Relaxed structures: Pnma LaScO3(100) on Pm-3m SrTiO3(110)

1 cell of LaScO3(100) on 2 of SrTiO3(110), with [001] along [1-10]; the film is strained by −2.7% and −3.5% in the plane and +2.7% along its normal. The learned potential PET-MAD placed the film on the substrate, for up to three pairs of terminations. DFT then relaxed up to 6 Å on each side of the interface, with the rest of the substrate held and the rest of the film rigid, and the same atoms of each slab alone.

The interface (14 La, 84 O, 14 Sc, 14 Sr and 14 Ti atoms), relaxed in r2SCAN+rVV10:
140
Lattice="0 5.5182 0 -7.804 0 0 0 0 53.76" pbc="T T F"
O -5.85 4.438 7.328
O -1.948 4.438 7.328
O -7.802 2.602 8.234
O -3.9 2.602 8.234
Sr -7.802 0.075 8.411
Sr -3.901 0.075 8.411
Ti -5.852 3.034 8.357
Ti -1.95 3.034 8.357
O -5.852 1.203 9.647
O -1.95 1.203 9.647
O -5.854 3.964 9.907
O -1.952 3.964 9.907
Ti -5.851 0.065 11.134
Ti -1.949 0.065 11.134
O -3.902 5.502 11.142
O 0 5.502 11.142
Sr -7.803 2.793 11.181
Sr -3.901 2.793 11.181
O -5.853 1.38 12.527
O -1.951 1.38 12.527
O -5.853 4.139 12.527
O -1.951 4.139 12.527
Sr -3.902 0 13.907
Sr 0 0 13.907
Ti -5.853 2.759 13.907
O -3.902 2.759 13.907
Ti -1.951 2.759 13.907
O 0 2.759 13.907
O -5.853 1.38 15.286
O -1.951 1.38 15.286
O -5.853 4.139 15.286
O -1.951 4.139 15.286
Ti -5.853 0 16.666
O -3.902 0 16.666
Ti -1.951 0 16.666
O 0 0 16.666
Sr -3.902 2.759 16.666
Sr 0 2.759 16.666
O -5.853 1.38 18.045
O -1.951 1.38 18.045
O -5.853 4.139 18.045
O -1.951 4.139 18.045
Sr -3.902 0 19.425
Sr 0 0 19.425
Ti -5.853 2.759 19.425
O -3.902 2.759 19.425
Ti -1.951 2.759 19.425
O 0 2.759 19.425
O -5.81 1.409 20.838
O -1.994 1.41 20.84
O -5.891 4.173 20.762
O -1.913 4.173 20.762
Sr 0 2.746 22.15
O 0 0.113 22.173
Sr -3.903 2.752 22.185
O -3.902 5.398 22.173
Ti -5.841 5.507 22.181
Ti -1.962 5.507 22.181
O -1.823 4.048 23.467
O -5.978 4.051 23.469
O -5.724 1.29 23.641
O -2.079 1.288 23.644
Sr -0.003 5.502 24.787
Ti -5.84 2.784 24.941
Ti -1.984 2.787 24.941
O -3.9 3.002 24.899
Sr -3.907 0.03 25
O -7.8 2.47 24.957
O -6.16 4.21 26.163
O -1.644 4.209 26.162
O -5.596 1.603 26.502
O -2.207 1.603 26.504
La -0.003 2.782 27.524
O -3.903 4.985 27.619
Sc -5.833 5.482 27.784
Sc -1.974 5.482 27.783
O -0.001 0.46 27.924
La -3.904 2.696 27.994
O -6.248 3.861 29.006
O -1.559 3.861 29.005
O -5.465 1.112 29.497
O -2.341 1.111 29.497
La -0.002 5.427 30.408
O -3.903 3.293 30.469
Sc -5.844 2.745 30.723
Sc -1.963 2.745 30.722
O -0.001 2.2 30.911
La -3.904 0.052 31.019
O -6.243 4.402 31.925
O -1.565 4.402 31.925
O -5.456 1.639 32.48
O -2.349 1.64 32.48
La -0.002 2.805 33.361
O -3.906 4.944 33.476
Sc -5.854 5.496 33.684
Sc -1.952 5.496 33.683
O 0 0.525 33.893
La -3.902 2.667 34.003
O -6.246 3.831 34.881
O -1.552 3.83 34.879
O -5.458 1.071 35.457
O -2.35 1.073 35.455
La 0.001 5.423 36.336
O -3.902 3.283 36.445
Sc -5.854 2.736 36.654
Sc -1.951 2.736 36.652
O -0.003 2.184 36.861
La -3.904 0.048 36.975
O -6.254 4.399 37.857
O -1.554 4.399 37.857
O -5.456 1.639 38.422
O -2.349 1.64 38.422
La -0.002 2.805 39.304
O -3.906 4.944 39.418
Sc -5.854 5.496 39.626
Sc -1.952 5.496 39.625
O 0 0.525 39.835
La -3.902 2.667 39.945
O -6.246 3.831 40.823
O -1.552 3.83 40.822
O -5.458 1.071 41.4
O -2.35 1.073 41.397
La 0 5.429 42.234
O -3.903 3.284 42.418
Sc -5.859 2.716 42.605
Sc -1.948 2.716 42.605
O -0.002 2.181 42.811
La -3.903 0.082 42.946
O -1.577 4.427 43.749
O -6.228 4.425 43.752
O -5.47 1.591 44.348
O -2.333 1.591 44.346
La -0.001 2.712 45.323
O -3.903 5.165 45.528
Sc -5.947 5.346 45.498
Sc -1.86 5.345 45.495
La -3.903 2.783 45.838
O -0.001 0.496 45.91
O -5.976 3.576 46.463
O -1.831 3.574 46.46

The strained slab of Pnma LaScO3(100) alone (14 La, 42 O and 14 Sc atoms), relaxed in r2SCAN+rVV10:
70
Lattice="0 5.5182 0 -7.804 0 0 0 0 33.6" pbc="T T F"
O -5.738 1.903 6.989
O -2.072 1.903 6.989
O -3.905 4.985 7.531
La -0.003 2.714 7.61
Sc -5.764 0.131 7.93
Sc -2.046 0.132 7.93
O -0.003 0.25 7.867
La -3.905 2.766 8.144
O -6.219 3.888 9.103
O -1.59 3.888 9.103
O -5.496 1.05 9.688
O -2.314 1.05 9.689
La -0.003 5.385 10.492
O -3.905 3.278 10.655
Sc -5.852 2.752 10.842
Sc -1.957 2.752 10.842
O -0.003 2.19 11.002
La -3.905 0.044 11.212
O -6.255 4.39 12.064
O -1.555 4.39 12.065
O -5.457 1.635 12.619
O -2.35 1.635 12.619
La -0.003 2.8 13.5
O -3.907 4.94 13.615
Sc -5.856 5.492 13.823
Sc -1.953 5.491 13.822
O -0.002 0.52 14.032
La -3.903 2.662 14.142
O -6.247 3.826 15.02
O -1.554 3.826 15.018
O -5.459 1.067 15.596
O -2.351 1.069 15.594
La -0.001 5.419 16.475
O -3.903 3.278 16.584
Sc -5.855 2.731 16.792
Sc -1.952 2.731 16.791
O -0.004 2.18 17
La -3.905 0.043 17.114
O -6.255 4.394 17.996
O -1.555 4.395 17.996
O -5.457 1.635 18.561
O -2.35 1.635 18.561
La -0.003 2.8 19.443
O -3.907 4.94 19.557
Sc -5.856 5.492 19.765
Sc -1.953 5.491 19.764
O -0.002 0.52 19.974
La -3.903 2.662 20.084
O -6.247 3.826 20.962
O -1.554 3.826 20.961
O -5.459 1.067 21.539
O -2.351 1.069 21.536
La -0.001 5.424 22.373
O -3.904 3.28 22.557
Sc -5.86 2.711 22.744
Sc -1.949 2.712 22.744
O -0.003 2.177 22.95
La -3.904 0.077 23.085
O -6.229 4.42 23.891
O -1.578 4.422 23.888
O -5.471 1.587 24.486
O -2.335 1.586 24.485
La -0.003 2.707 25.462
Sc -5.948 5.342 25.637
Sc -1.861 5.341 25.634
O -3.904 5.16 25.667
O -0.002 0.491 26.049
La -3.904 2.778 25.977
O -5.977 3.572 26.602
O -1.833 3.57 26.599
